Relaxed structures: P63mc ZnO(11-20) on Pca21 ZrO2(210)

2 cells of ZnO(11-20) on 1 of ZrO2(210), with [0001] along [001]; the film is strained by +2.0% and −2.2% in the plane and +0.0% along its normal. The learned potential PET-MAD placed the film on the substrate, for up to three pairs of terminations. DFT then relaxed up to 6 Å on each side of the interface, with the rest of the substrate held and the rest of the film rigid, and the same atoms of each slab alone.

The strained slab of P63mc ZnO(11-20) alone (56 O and 56 Zn atoms), relaxed in r2SCAN+rVV10:
112
Lattice="5.0854 0 0 0 11.4182 0 0 0 34.56" pbc="T T F"
O 3.229 0.112 6.785
O 0.684 2.079 6.785
O 3.228 5.821 6.786
O 0.684 7.788 6.785
Zn 1.397 0.369 7.037
Zn 3.94 1.822 7.039
Zn 1.397 6.078 7.036
Zn 3.94 7.531 7.039
Zn 1.27 3.04 8.354
O 3.241 2.991 8.415
O 0.699 4.91 8.411
Zn 3.814 4.859 8.354
Zn 1.27 8.749 8.354
O 3.242 8.7 8.415
O 0.699 10.619 8.412
Zn 3.813 10.568 8.354
O 3.254 0.142 10.005
Zn 1.276 0.163 10.042
O 0.712 2.046 10.003
Zn 3.819 2.023 10.043
Zn 1.276 5.872 10.042
O 3.255 5.851 10.005
Zn 3.819 7.732 10.043
O 0.712 7.755 10.003
Zn 1.269 3.003 11.621
O 3.248 3.011 11.634
O 0.705 4.885 11.632
Zn 3.812 4.89 11.621
Zn 1.269 8.712 11.621
O 3.248 8.72 11.633
O 0.705 10.594 11.632
Zn 3.812 10.599 11.621
Zn 1.276 0.147 13.237
O 3.25 0.153 13.236
O 0.708 2.032 13.237
Zn 3.819 2.038 13.236
Zn 1.276 5.856 13.237
O 3.25 5.862 13.236
O 0.708 7.741 13.237
Zn 3.819 7.747 13.236
Zn 1.276 3.001 14.853
O 3.25 3.008 14.852
O 0.708 4.886 14.853
Zn 3.819 4.892 14.852
Zn 1.276 8.711 14.853
O 3.25 8.717 14.852
O 0.708 10.595 14.853
Zn 3.819 10.601 14.852
Zn 1.276 0.147 16.469
O 3.25 0.153 16.468
O 0.708 2.032 16.469
Zn 3.819 2.038 16.468
Zn 1.276 5.856 16.469
O 3.25 5.862 16.468
O 0.708 7.741 16.469
Zn 3.819 7.747 16.468
Zn 1.276 3.001 18.085
O 3.25 3.008 18.084
O 0.708 4.886 18.085
Zn 3.819 4.892 18.084
Zn 1.276 8.711 18.085
O 3.25 8.717 18.084
O 0.708 10.595 18.085
Zn 3.819 10.601 18.084
Zn 1.276 0.147 19.701
O 3.25 0.153 19.7
O 0.708 2.032 19.701
Zn 3.819 2.038 19.7
Zn 1.276 5.856 19.701
O 3.25 5.862 19.7
O 0.708 7.741 19.701
Zn 3.819 7.747 19.7
Zn 1.276 3.001 21.317
O 3.25 3.008 21.316
O 0.708 4.886 21.317
Zn 3.819 4.892 21.316
Zn 1.276 8.711 21.317
O 3.25 8.717 21.316
O 0.708 10.595 21.317
Zn 3.819 10.601 21.316
Zn 1.276 0.147 22.933
O 3.25 0.153 22.932
O 0.708 2.032 22.933
Zn 3.819 2.038 22.932
Zn 1.276 5.856 22.933
O 3.25 5.862 22.932
O 0.708 7.741 22.933
Zn 3.819 7.747 22.932
Zn 1.284 3.018 24.52
Zn 3.827 4.876 24.52
Zn 1.284 8.727 24.52
Zn 3.827 10.585 24.52
O 3.26 2.995 24.553
O 0.718 4.902 24.555
O 3.26 8.704 24.553
O 0.718 10.611 24.555
O 3.247 0.136 26.148
O 0.704 2.055 26.15
O 3.247 5.845 26.148
O 0.704 7.764 26.15
Zn 1.277 0.186 26.204
Zn 3.82 2.004 26.206
Zn 1.277 5.895 26.204
Zn 3.82 7.713 26.206
Zn 1.401 3.224 27.524
Zn 3.946 4.678 27.525
Zn 1.401 8.933 27.524
Zn 3.946 10.387 27.525
O 3.232 2.969 27.773
O 0.691 4.935 27.775
O 3.232 8.678 27.773
O 0.691 10.644 27.775
